Relaxed structures from a DFT study of these cases:
- tricarbonyl(trimethylenemethane)ruthenium adsorbed on a full inhibitor layer of trimethoxy(propyl)silane (bound by Si(nPr)(OMe)3 + H* → SiC5H13O2* + CH4O; 1.8 per nm²) on TiN(111), with a full layer of O in the places of the next N, and H on one O in three
- the reaction O-H* + Ru(tmm)(CO)3 → O-Ru(CO)3(tmm·H)* (Ru(tmm)(CO)3 = tricarbonyl(trimethylenemethane)ruthenium) at a full inhibitor layer of trimethoxy(propyl)silane (bound by Si(nPr)(OMe)3 + H* → SiC5H13O2* + CH4O; 1.8 per nm²) on TiN(111), with a full layer of O in the places of the next N, and H on one O in three
- the reaction [C5H13O2Si]* + Ru(tmm)(CO)3 → [C5H13O2Si]Ru(tmm)(CO)2* + CO (Ru(tmm)(CO)3 = tricarbonyl(trimethylenemethane)ruthenium) at a full inhibitor layer of trimethoxy(propyl)silane (bound by Si(nPr)(OMe)3 + H* → SiC5H13O2* + CH4O; 1.8 per nm²) on TiN(111), with a full layer of O in the places of the next N, and H on one O in three
- the reaction Ru(tmm)(CO)3 → Ru(tmm)(CO)2* + CO (Ru(tmm)(CO)3 = tricarbonyl(trimethylenemethane)ruthenium) at a full inhibitor layer of trimethoxy(propyl)silane (bound by Si(nPr)(OMe)3 + H* → SiC5H13O2* + CH4O; 1.8 per nm²) on TiN(111), with a full layer of O in the places of the next N, and H on one O in three
- tricarbonyl(trimethylenemethane)ruthenium adsorbed on a full inhibitor layer of trimethoxy(propyl)silane (bound by Si(nPr)(OMe)3 + H* → SiC5H13O2* + CH4O; 1.8 per nm²), less one molecule per cell, on TiN(111), with a full layer of O in the places of the next N, and H on one O in three
- the reaction O-H* + Ru(tmm)(CO)3 → O-Ru(CO)3(tmm·H)* (Ru(tmm)(CO)3 = tricarbonyl(trimethylenemethane)ruthenium) at a full inhibitor layer of trimethoxy(propyl)silane (bound by Si(nPr)(OMe)3 + H* → SiC5H13O2* + CH4O; 1.8 per nm²), less one molecule per cell, on TiN(111), with a full layer of O in the places of the next N, and H on one O in three
- the reaction [C5H13O2Si]* + Ru(tmm)(CO)3 → [C5H13O2Si]Ru(tmm)(CO)2* + CO (Ru(tmm)(CO)3 = tricarbonyl(trimethylenemethane)ruthenium) at a full inhibitor layer of trimethoxy(propyl)silane (bound by Si(nPr)(OMe)3 + H* → SiC5H13O2* + CH4O; 1.8 per nm²), less one molecule per cell, on TiN(111), with a full layer of O in the places of the next N, and H on one O in three
- the reaction Ru(tmm)(CO)3 → Ru(tmm)(CO)2* + CO (Ru(tmm)(CO)3 = tricarbonyl(trimethylenemethane)ruthenium) at a full inhibitor layer of trimethoxy(propyl)silane (bound by Si(nPr)(OMe)3 + H* → SiC5H13O2* + CH4O; 1.8 per nm²), less one molecule per cell, on TiN(111), with a full layer of O in the places of the next N, and H on one O in three

They can include metastable forms and reference structures, such as a clean host or a free molecule. Learned potentials proposed many of the starting structures, and made any amorphous part.

A slab (C16H37N63O48RuSi2Ti84), relaxed in r2SCAN+rVV10 with the first 84 atoms held:
251
Lattice="13.6884 0 0 -6.8442 11.8545 0 0 0 30" pbc="T T F"
O 4.563 0 6
O 1.629 0.565 6
O 12.385 1.129 6
O 9.452 1.694 6
O 6.518 2.258 6
O 3.585 2.823 6
O 0.652 3.387 6
O -2.281 3.952 6
O 8.474 4.516 6
O 5.541 5.081 6
O 2.607 5.645 6
O -0.326 6.21 6
O -3.259 6.774 6
O 7.496 7.339 6
O 4.563 7.903 6
O 1.63 8.467 6
O -1.304 9.032 6
O -4.237 9.597 6
O 6.518 10.161 6
O 3.585 10.726 6
O 0.652 11.29 6
Ti 9.126 0 6.95
Ti 6.192 0.565 6.95
Ti 3.259 1.129 6.95
Ti 0.326 1.694 6.95
Ti 11.081 2.258 6.95
Ti 8.148 2.823 6.95
Ti 5.215 3.387 6.95
Ti 2.281 3.952 6.95
Ti -0.652 4.516 6.95
Ti 10.103 5.081 6.95
Ti 7.17 5.645 6.95
Ti 4.237 6.21 6.95
Ti 1.304 6.774 6.95
Ti -1.63 7.339 6.95
Ti -4.563 7.903 6.95
Ti 6.192 8.467 6.95
Ti 3.259 9.032 6.95
Ti 0.326 9.597 6.95
Ti -2.607 10.161 6.95
Ti -5.541 10.726 6.95
Ti 5.215 11.29 6.95
N 0 0 8.169
N 10.755 0.565 8.169
N 7.822 1.129 8.169
N 4.889 1.694 8.169
N 1.956 2.258 8.169
N -0.978 2.823 8.169
N 9.777 3.387 8.169
N 6.844 3.952 8.169
N 3.911 4.516 8.169
N 0.978 5.081 8.169
N -1.956 5.645 8.169
N 8.8 6.21 8.169
N 5.866 6.774 8.169
N 2.933 7.339 8.169
N 0 7.903 8.169
N -2.933 8.467 8.169
N 7.822 9.032 8.169
N 4.889 9.597 8.169
N 1.956 10.161 8.169
N -0.978 10.726 8.169
N -3.911 11.29 8.169
Ti 4.563 0 9.389
Ti 1.629 0.565 9.389
Ti 12.385 1.129 9.389
Ti 9.452 1.694 9.389
Ti 6.518 2.258 9.389
Ti 3.585 2.823 9.389
Ti 0.652 3.387 9.389
Ti -2.281 3.952 9.389
Ti 8.474 4.516 9.389
Ti 5.541 5.081 9.389
Ti 2.607 5.645 9.389
Ti -0.326 6.21 9.389
Ti -3.259 6.774 9.389
Ti 7.496 7.339 9.389
Ti 4.563 7.903 9.389
Ti 1.63 8.467 9.389
Ti -1.304 9.032 9.389
Ti -4.237 9.597 9.389
Ti 6.518 10.161 9.389
Ti 3.585 10.726 9.389
Ti 0.652 11.29 9.389
N 6.199 0.565 10.61
N 3.266 1.124 10.616
N 0.322 1.696 10.612
N 11.081 2.254 10.612
N 8.148 2.821 10.616
N 5.217 3.391 10.612
N 2.285 3.948 10.61
N -0.65 4.514 10.609
N 10.105 5.083 10.619
N 7.174 5.651 10.614
N 4.242 6.208 10.614
N 1.305 6.776 10.613
N -1.624 7.339 10.614
N 9.123 7.898 10.614
N 6.193 8.47 10.613
N 3.269 9.03 10.616
N 0.328 9.597 10.608
N -2.606 10.155 10.61
N -5.538 10.725 10.617
N 5.216 11.287 10.615
N 2.282 11.849 10.608
Ti 10.742 0.567 11.843
Ti 7.841 1.123 11.835
Ti 4.906 1.689 11.833
Ti 1.956 2.244 11.816
Ti -0.991 2.828 11.846
Ti 9.781 3.387 11.826
Ti 6.859 3.956 11.834
Ti 0.989 5.083 11.822
Ti -1.947 5.643 11.841
Ti 2.937 7.338 11.825
Ti 0.012 7.908 11.839
Ti -2.937 8.46 11.841
Ti 7.823 9.025 11.844
Ti 1.962 10.147 11.839
Ti -0.976 10.73 11.834
Ti -3.898 11.282 11.838
Ti -6.839 11.847 11.838
Ti 3.907 4.52 11.854
Ti 8.801 6.205 11.867
Ti 5.87 6.789 11.852
Ti 4.901 9.59 11.857
N 1.633 0.574 13.064
N 12.402 1.13 13.054
N 9.458 1.698 13.073
N 6.513 2.255 13.059
N 3.59 2.827 13.059
N 0.661 3.388 13.064
N -2.276 3.945 13.065
N 8.48 4.522 13.069
N 5.54 5.066 13.056
N 2.618 5.64 13.058
N -0.334 6.2 13.06
N -3.266 6.774 13.069
N 7.509 7.331 13.082
N 4.561 7.898 13.083
N 1.625 8.458 13.058
N -1.289 9.014 13.061
N -4.232 9.606 13.065
N 6.502 10.15 13.074
N 3.602 10.72 13.058
N 0.659 11.308 13.061
N -2.291 11.853 13.064
Ti 11.119 2.209 14.248
Ti 8.116 2.851 14.182
Ti 10.163 5.081 14.208
Ti 1.3 6.711 14.181
Ti 3.215 9.051 14.204
Ti 0.342 9.665 14.237
Ti -2.544 10.12 14.24
Ti -5.597 10.719 14.218
Ti 2.331 11.8 14.246
Ti 6.123 0.535 14.265
Ti 3.274 1.198 14.25
Ti 0.338 1.702 14.311
Ti 5.216 3.395 14.326
Ti 2.272 3.951 14.291
Ti -0.644 4.513 14.306
Ti 7.1 5.629 14.255
Ti 4.283 6.182 14.252
Ti -1.708 7.313 14.277
Ti -4.559 7.976 14.261
Ti 6.253 8.425 14.266
Ti 5.229 11.361 14.266
O -0.97 2.825 15.249
O 3.914 4.508 15.245
O 0.013 0.018 15.252
O 10.753 0.557 15.275
O 4.903 1.699 15.259
O 1.958 2.253 15.265
O 6.856 3.934 15.252
O 0.979 5.084 15.268
O -1.94 5.64 15.273
O 5.867 6.772 15.287
O -0.002 7.913 15.326
O -2.922 8.475 15.251
O 1.958 10.144 15.263
O -0.967 10.72 15.256
O -3.893 11.27 15.34
O 7.83 1.121 15.353
O 8.803 6.203 15.378
O 7.836 9.078 15.368
O 4.892 9.591 15.371
O 9.766 3.375 15.497
O 2.902 7.317 15.495
H 8.057 1.257 16.3
H 8.778 6.013 16.336
H 0.269 7.883 16.276
H 4.742 9.434 16.325
H -4.054 11.13 16.302
H 1.553 0.414 17.243
Si 9.688 3.413 17.156
H 2.312 4.382 17.232
Si 2.816 7.367 17.163
H -1.784 4.32 17.275
H 12.108 1.724 17.438
H 4.564 5.779 17.4
H 6.084 11.389 17.383
H 4.516 3.29 17.525
H 6.663 5.057 17.496
O 8.991 1.965 17.561
O 8.675 4.615 17.628
O 1.223 7.55 17.568
O 3.559 8.772 17.589
Ru 8.063 9.311 17.648
H 3.321 10.816 17.604
H 0.394 3.15 17.737
H 0.283 5.703 17.784
C -3.984 8.387 17.814
H 7.006 3.385 17.926
C 11.328 3.683 17.953
C 3.646 5.934 17.978
H 1.86 9.907 18.026
C -4.99 11.53 17.98
C 7.324 4.417 18.073
C 2.902 4.598 18.123
C 2.943 9.941 18.139
O -3.042 7.828 18.171
C 7.004 7.884 18.189
C 6.399 10.748 18.197
C 12.131 2.416 18.284
C 0.39 6.647 18.318
C 3.851 3.436 18.379
H -0.586 7.12 18.421
H -4.015 11.68 18.435
H 3.297 2.506 18.528
C -0.113 2.752 18.62
O 6.34 7.166 18.801
H 5.625 10.281 18.794
C -6.021 10.979 18.801
C 8.808 1.571 18.922
H 11.17 4.28 18.859
H 2.191 4.666 18.95
H 7.795 1.183 19.041
H 0.441 1.874 18.956
H 3.988 6.282 18.958
H 11.666 1.892 19.125
H 7.263 4.687 19.128
H 9.53 0.793 19.175
H 3.204 10.015 19.197
H 4.464 3.616 19.268
H 0.817 6.472 19.306
H -0.063 3.507 19.41
H 8.942 2.414 19.607
C -5.582 9.955 19.706
H -4.587 10.031 20.127
H 7.373 9.462 20.334

A slab (C17H37N63O49RuSi2Ti84), relaxed in r2SCAN+rVV10 with the first 84 atoms held:
253
Lattice="13.6884 0 0 -6.8442 11.8545 0 0 0 30" pbc="T T F"
O 4.563 0 6
O 1.629 0.565 6
O 12.385 1.129 6
O 9.452 1.694 6
O 6.518 2.258 6
O 3.585 2.823 6
O 0.652 3.387 6
O -2.281 3.952 6
O 8.474 4.516 6
O 5.541 5.081 6
O 2.607 5.645 6
O -0.326 6.21 6
O -3.259 6.774 6
O 7.496 7.339 6
O 4.563 7.903 6
O 1.63 8.467 6
O -1.304 9.032 6
O -4.237 9.597 6
O 6.518 10.161 6
O 3.585 10.726 6
O 0.652 11.29 6
Ti 9.126 0 6.95
Ti 6.192 0.565 6.95
Ti 3.259 1.129 6.95
Ti 0.326 1.694 6.95
Ti 11.081 2.258 6.95
Ti 8.148 2.823 6.95
Ti 5.215 3.387 6.95
Ti 2.281 3.952 6.95
Ti -0.652 4.516 6.95
Ti 10.103 5.081 6.95
Ti 7.17 5.645 6.95
Ti 4.237 6.21 6.95
Ti 1.304 6.774 6.95
Ti -1.63 7.339 6.95
Ti -4.563 7.903 6.95
Ti 6.192 8.467 6.95
Ti 3.259 9.032 6.95
Ti 0.326 9.597 6.95
Ti -2.607 10.161 6.95
Ti -5.541 10.726 6.95
Ti 5.215 11.29 6.95
N 0 0 8.169
N 10.755 0.565 8.169
N 7.822 1.129 8.169
N 4.889 1.694 8.169
N 1.956 2.258 8.169
N -0.978 2.823 8.169
N 9.777 3.387 8.169
N 6.844 3.952 8.169
N 3.911 4.516 8.169
N 0.978 5.081 8.169
N -1.956 5.645 8.169
N 8.8 6.21 8.169
N 5.866 6.774 8.169
N 2.933 7.339 8.169
N 0 7.903 8.169
N -2.933 8.467 8.169
N 7.822 9.032 8.169
N 4.889 9.597 8.169
N 1.956 10.161 8.169
N -0.978 10.726 8.169
N -3.911 11.29 8.169
Ti 4.563 0 9.389
Ti 1.629 0.565 9.389
Ti 12.385 1.129 9.389
Ti 9.452 1.694 9.389
Ti 6.518 2.258 9.389
Ti 3.585 2.823 9.389
Ti 0.652 3.387 9.389
Ti -2.281 3.952 9.389
Ti 8.474 4.516 9.389
Ti 5.541 5.081 9.389
Ti 2.607 5.645 9.389
Ti -0.326 6.21 9.389
Ti -3.259 6.774 9.389
Ti 7.496 7.339 9.389
Ti 4.563 7.903 9.389
Ti 1.63 8.467 9.389
Ti -1.304 9.032 9.389
Ti -4.237 9.597 9.389
Ti 6.518 10.161 9.389
Ti 3.585 10.726 9.389
Ti 0.652 11.29 9.389
N 6.2 0.565 10.612
N 3.267 1.125 10.618
N 0.323 1.696 10.611
N 11.082 2.253 10.611
N 8.149 2.82 10.617
N 5.217 3.388 10.612
N 2.283 3.949 10.612
N -0.648 4.512 10.608
N 10.107 5.082 10.615
N 7.174 5.649 10.612
N 4.236 6.207 10.61
N 1.303 6.777 10.615
N -1.622 7.34 10.614
N 9.125 7.899 10.611
N 6.193 8.471 10.61
N 3.266 9.03 10.615
N 0.327 9.597 10.61
N -2.606 10.157 10.612
N -5.536 10.728 10.617
N 5.216 11.289 10.616
N 2.281 11.848 10.611
Ti 10.741 0.569 11.843
Ti 7.842 1.124 11.844
Ti 4.908 1.689 11.837
Ti 1.956 2.242 11.814
Ti -0.989 2.826 11.846
Ti 9.782 3.384 11.825
Ti 6.858 3.955 11.835
Ti 0.985 5.086 11.826
Ti -1.943 5.646 11.84
Ti 5.859 6.783 11.835
Ti 2.935 7.339 11.829
Ti 0.013 7.908 11.849
Ti -2.933 8.462 11.839
Ti 7.826 9.03 11.84
Ti 1.957 10.146 11.845
Ti -0.977 10.731 11.84
Ti -3.896 11.284 11.843
Ti -6.837 11.851 11.839
Ti 3.909 4.514 11.853
Ti 8.804 6.199 11.855
Ti 4.897 9.592 11.851
N 5.541 5.059 13.05
N 4.556 -0.001 13.069
N 1.631 0.567 13.073
N 12.402 1.129 13.058
N 9.458 1.701 13.077
N 6.519 2.257 13.07
N 3.592 2.827 13.058
N 0.663 3.385 13.064
N -2.269 3.946 13.058
N 8.481 4.52 13.065
N 2.611 5.641 13.058
N -0.326 6.201 13.067
N -3.269 6.779 13.058
N 7.508 7.329 13.067
N 4.559 7.898 13.072
N 1.621 8.454 13.065
N -1.291 9.018 13.064
N -4.235 9.609 13.07
N 6.502 10.154 13.072
N 3.599 10.719 13.06
N 0.658 11.311 13.067
Ti 3.274 1.201 14.24
Ti 11.12 2.218 14.244
Ti 8.123 2.86 14.198
Ti 10.17 5.086 14.19
Ti 7.096 5.631 14.247
Ti 4.285 6.175 14.233
Ti 1.309 6.714 14.208
Ti 6.244 8.418 14.249
Ti 3.214 9.047 14.2
Ti 0.348 9.669 14.234
Ti -2.551 10.115 14.236
Ti -5.612 10.705 14.247
Ti 6.123 0.531 14.273
Ti 0.34 1.698 14.32
Ti 5.227 3.392 14.333
Ti 2.275 3.947 14.288
Ti -0.645 4.516 14.303
Ti -1.702 7.307 14.26
Ti -4.555 7.983 14.268
Ti 5.23 11.362 14.275
Ti 2.332 11.804 14.254
O -0.965 2.824 15.244
O 3.915 4.502 15.237
O 0.01 0.01 15.268
O 10.747 0.566 15.267
O 4.906 1.698 15.267
O 1.962 2.257 15.262
O 6.862 3.949 15.273
O 0.982 5.074 15.269
O -1.943 5.638 15.281
O 8.789 6.208 15.329
O 5.858 6.772 15.277
O -2.931 8.461 15.269
O 7.818 9.032 15.27
O 4.886 9.597 15.35
O 1.966 10.145 15.267
O -0.972 10.712 15.268
O 7.842 1.128 15.374
O 0 7.921 15.366
O -3.904 11.289 15.383
O 9.803 3.415 15.498
O 2.93 7.278 15.531
H 8.014 1.302 16.322
H 8.831 5.914 16.273
H 0.047 8.043 16.323
H 4.697 9.346 16.287
H -3.895 11.284 16.347
H 11.853 1.262 17.199
Si 9.789 3.516 17.164
H 2.219 4.193 17.187
Si 3.09 7.204 17.185
H 0.571 10.895 17.231
H -1.548 3.87 17.374
H 4.596 5.382 17.405
H 0.656 5.906 17.381
H 3.035 10.767 17.447
H 4.323 2.928 17.47
O 4.203 8.365 17.525
O 8.616 2.477 17.63
O 9.274 5.045 17.573
H 0.367 2.331 17.659
H -2.672 6.188 17.712
H 6.573 2.305 17.803
O 1.629 7.716 17.841
C -2 9.165 17.775
H 6.07 7.519 17.858
C 11.437 3.258 17.953
C 3.677 5.623 17.954
O -2.762 9.97 17.993
C 11.999 1.841 18.111
C 2.82 4.352 18.082
C 0.642 6.688 18.143
C 10.074 6.035 18.242
H 9.508 6.967 18.235
H -0.333 7.173 18.163
C 7.402 2.775 18.333
C 3.675 3.117 18.328
C 5.384 8.229 18.326
C 0.522 11.059 18.301
H 7.228 3.85 18.372
H 5.857 9.21 18.37
C -0.208 1.861 18.462
H 3.05 2.233 18.473
C 2.93 10.91 18.515
H 0.182 0.849 18.599
H -0.436 11.37 18.701
H 11.43 1.328 18.891
H 11.379 3.729 18.944
H 2.115 4.47 18.909
H 4.01 5.925 18.958
C 1.703 11.425 19.011
H 0.848 6.269 19.128
H 3.838 11.075 19.081
H 4.302 3.24 19.217
H 7.467 2.364 19.341
H 10.263 5.74 19.275
H 5.134 7.911 19.337
H -0.023 2.422 19.384
Ru 1.54 9.416 19.477
C 0.003 8.757 20.334
C 1.563 11.331 20.446
C 2.768 8.584 20.626
O -0.955 8.461 20.904
H 0.618 11.617 20.893
H 2.437 11.508 21.063
O 3.522 8.166 21.394

A slab (C16H37N63O48RuSi2Ti84), relaxed in r2SCAN+rVV10 with the first 84 atoms held:
251
Lattice="13.6884 0 0 -6.8442 11.8545 0 0 0 30" pbc="T T F"
O 4.563 0 6
O 1.629 0.565 6
O 12.385 1.129 6
O 9.452 1.694 6
O 6.518 2.258 6
O 3.585 2.823 6
O 0.652 3.387 6
O -2.281 3.952 6
O 8.474 4.516 6
O 5.541 5.081 6
O 2.607 5.645 6
O -0.326 6.21 6
O -3.259 6.774 6
O 7.496 7.339 6
O 4.563 7.903 6
O 1.63 8.467 6
O -1.304 9.032 6
O -4.237 9.597 6
O 6.518 10.161 6
O 3.585 10.726 6
O 0.652 11.29 6
Ti 9.126 0 6.95
Ti 6.192 0.565 6.95
Ti 3.259 1.129 6.95
Ti 0.326 1.694 6.95
Ti 11.081 2.258 6.95
Ti 8.148 2.823 6.95
Ti 5.215 3.387 6.95
Ti 2.281 3.952 6.95
Ti -0.652 4.516 6.95
Ti 10.103 5.081 6.95
Ti 7.17 5.645 6.95
Ti 4.237 6.21 6.95
Ti 1.304 6.774 6.95
Ti -1.63 7.339 6.95
Ti -4.563 7.903 6.95
Ti 6.192 8.467 6.95
Ti 3.259 9.032 6.95
Ti 0.326 9.597 6.95
Ti -2.607 10.161 6.95
Ti -5.541 10.726 6.95
Ti 5.215 11.29 6.95
N 0 0 8.169
N 10.755 0.565 8.169
N 7.822 1.129 8.169
N 4.889 1.694 8.169
N 1.956 2.258 8.169
N -0.978 2.823 8.169
N 9.777 3.387 8.169
N 6.844 3.952 8.169
N 3.911 4.516 8.169
N 0.978 5.081 8.169
N -1.956 5.645 8.169
N 8.8 6.21 8.169
N 5.866 6.774 8.169
N 2.933 7.339 8.169
N 0 7.903 8.169
N -2.933 8.467 8.169
N 7.822 9.032 8.169
N 4.889 9.597 8.169
N 1.956 10.161 8.169
N -0.978 10.726 8.169
N -3.911 11.29 8.169
Ti 4.563 0 9.389
Ti 1.629 0.565 9.389
Ti 12.385 1.129 9.389
Ti 9.452 1.694 9.389
Ti 6.518 2.258 9.389
Ti 3.585 2.823 9.389
Ti 0.652 3.387 9.389
Ti -2.281 3.952 9.389
Ti 8.474 4.516 9.389
Ti 5.541 5.081 9.389
Ti 2.607 5.645 9.389
Ti -0.326 6.21 9.389
Ti -3.259 6.774 9.389
Ti 7.496 7.339 9.389
Ti 4.563 7.903 9.389
Ti 1.63 8.467 9.389
Ti -1.304 9.032 9.389
Ti -4.237 9.597 9.389
Ti 6.518 10.161 9.389
Ti 3.585 10.726 9.389
Ti 0.652 11.29 9.389
N 6.2 0.565 10.612
N 3.267 1.124 10.618
N 0.323 1.695 10.611
N 11.082 2.253 10.611
N 8.149 2.821 10.617
N 5.218 3.389 10.611
N 2.284 3.948 10.611
N -0.649 4.512 10.608
N 10.107 5.082 10.616
N 7.175 5.65 10.614
N 4.237 6.207 10.61
N 1.303 6.777 10.614
N -1.623 7.34 10.615
N 9.125 7.899 10.613
N 6.193 8.47 10.611
N 3.267 9.03 10.615
N 0.327 9.598 10.609
N -2.607 10.156 10.612
N -5.536 10.727 10.617
N 5.216 11.289 10.616
N 2.281 11.849 10.61
Ti 10.742 0.568 11.842
Ti 7.842 1.124 11.842
Ti 4.908 1.69 11.836
Ti 1.956 2.241 11.814
Ti -0.989 2.826 11.846
Ti 9.783 3.386 11.825
Ti 6.859 3.955 11.837
Ti 0.986 5.085 11.824
Ti -1.943 5.647 11.842
Ti 5.86 6.783 11.837
Ti 2.936 7.339 11.826
Ti 0.013 7.908 11.847
Ti -2.933 8.462 11.842
Ti 7.826 9.029 11.842
Ti 1.958 10.147 11.841
Ti -0.978 10.732 11.84
Ti -3.896 11.284 11.843
Ti -6.837 11.85 11.839
Ti 3.909 4.515 11.853
Ti 8.805 6.199 11.858
Ti 4.897 9.592 11.851
N 1.631 0.566 13.073
N 12.403 1.129 13.057
N 9.457 1.701 13.076
N 6.518 2.258 13.069
N 3.593 2.828 13.057
N 0.663 3.384 13.062
N -2.27 3.945 13.058
N 8.481 4.521 13.067
N 5.541 5.061 13.051
N 2.613 5.64 13.055
N -0.328 6.202 13.066
N -3.266 6.78 13.063
N 7.508 7.329 13.07
N 4.559 7.897 13.073
N 1.622 8.455 13.059
N -1.292 9.016 13.066
N -4.234 9.609 13.074
N 6.502 10.153 13.073
N 3.599 10.719 13.058
N 0.659 11.313 13.064
N -2.289 11.852 13.07
Ti 3.274 1.202 14.237
Ti 11.12 2.217 14.243
Ti 8.123 2.86 14.197
Ti 10.17 5.085 14.193
Ti 4.284 6.175 14.235
Ti 1.307 6.713 14.195
Ti 3.212 9.049 14.195
Ti 0.347 9.67 14.224
Ti -2.548 10.111 14.246
Ti -5.614 10.704 14.245
Ti 6.122 0.535 14.27
Ti 0.341 1.697 14.319
Ti 5.226 3.394 14.332
Ti 2.276 3.945 14.285
Ti -0.645 4.513 14.299
Ti 7.096 5.631 14.251
Ti -1.703 7.308 14.271
Ti -4.553 7.982 14.273
Ti 6.245 8.417 14.254
Ti 5.23 11.361 14.272
Ti 2.331 11.802 14.253
O -0.964 2.823 15.244
O 3.913 4.503 15.239
O 0.009 0.01 15.268
O 10.745 0.564 15.266
O 4.905 1.698 15.267
O 1.962 2.257 15.263
O 6.862 3.948 15.274
O 0.985 5.074 15.263
O -1.94 5.636 15.284
O 8.791 6.205 15.335
O 5.855 6.774 15.28
O -2.928 8.462 15.277
O 7.818 9.033 15.271
O 1.964 10.143 15.267
O -0.97 10.717 15.257
O 7.841 1.126 15.372
O 0.015 7.926 15.361
O 4.883 9.595 15.351
O -3.905 11.291 15.384
O 9.803 3.409 15.498
O 2.914 7.283 15.525
H 8.014 1.301 16.319
H 8.835 5.913 16.279
H 0.191 8.051 16.304
H 4.668 9.363 16.285
H -3.911 11.301 16.347
H 11.851 1.233 17.167
Si 9.787 3.497 17.164
H 2.238 4.195 17.202
Si 3.019 7.22 17.181
H 0.457 10.826 17.153
H 0.636 5.798 17.315
H -1.546 3.826 17.389
H 4.58 5.448 17.404
H 4.364 2.981 17.487
O 4.059 8.44 17.541
O 8.611 2.458 17.627
O 9.283 5.026 17.579
H 2.886 10.801 17.616
H 0.358 2.277 17.69
H -2.644 6.134 17.745
H 6.565 2.303 17.773
O 1.508 7.655 17.79
C 11.43 3.213 17.956
C 3.659 5.666 17.961
H -0.446 7.03 18.009
C 11.98 1.789 18.096
C 2.833 4.375 18.097
C 0.549 6.589 18.06
H 9.546 6.947 18.241
H 5.899 7.701 18.156
C 0.285 10.957 18.214
C 7.391 2.76 18.318
C 3.717 3.162 18.348
C 10.091 6.003 18.26
H 7.226 3.836 18.367
C -0.232 1.795 18.474
H 3.111 2.266 18.502
C 5.136 8.41 18.486
H 5.565 9.412 18.517
H -0.728 11.205 18.509
H 0.149 0.779 18.598
C 2.662 10.912 18.671
H 11.394 1.26 18.853
H 2.126 4.483 18.923
H 11.371 3.671 18.953
H 3.992 5.977 18.962
H 0.713 6.204 19.065
C 1.367 11.357 19.05
H 4.345 3.304 19.233
H 7.44 2.337 19.323
H 10.256 5.707 19.296
H 3.497 11.108 19.333
H -0.062 2.337 19.41
Ru 1.244 9.333 19.449
H 4.778 8.148 19.481
C -0.358 8.619 20.121
C 1.092 11.218 20.462
O -1.365 8.287 20.577
C 2.375 8.492 20.693
H 0.096 11.453 20.82
H 1.893 11.41 21.166
O 3.051 8.068 21.527
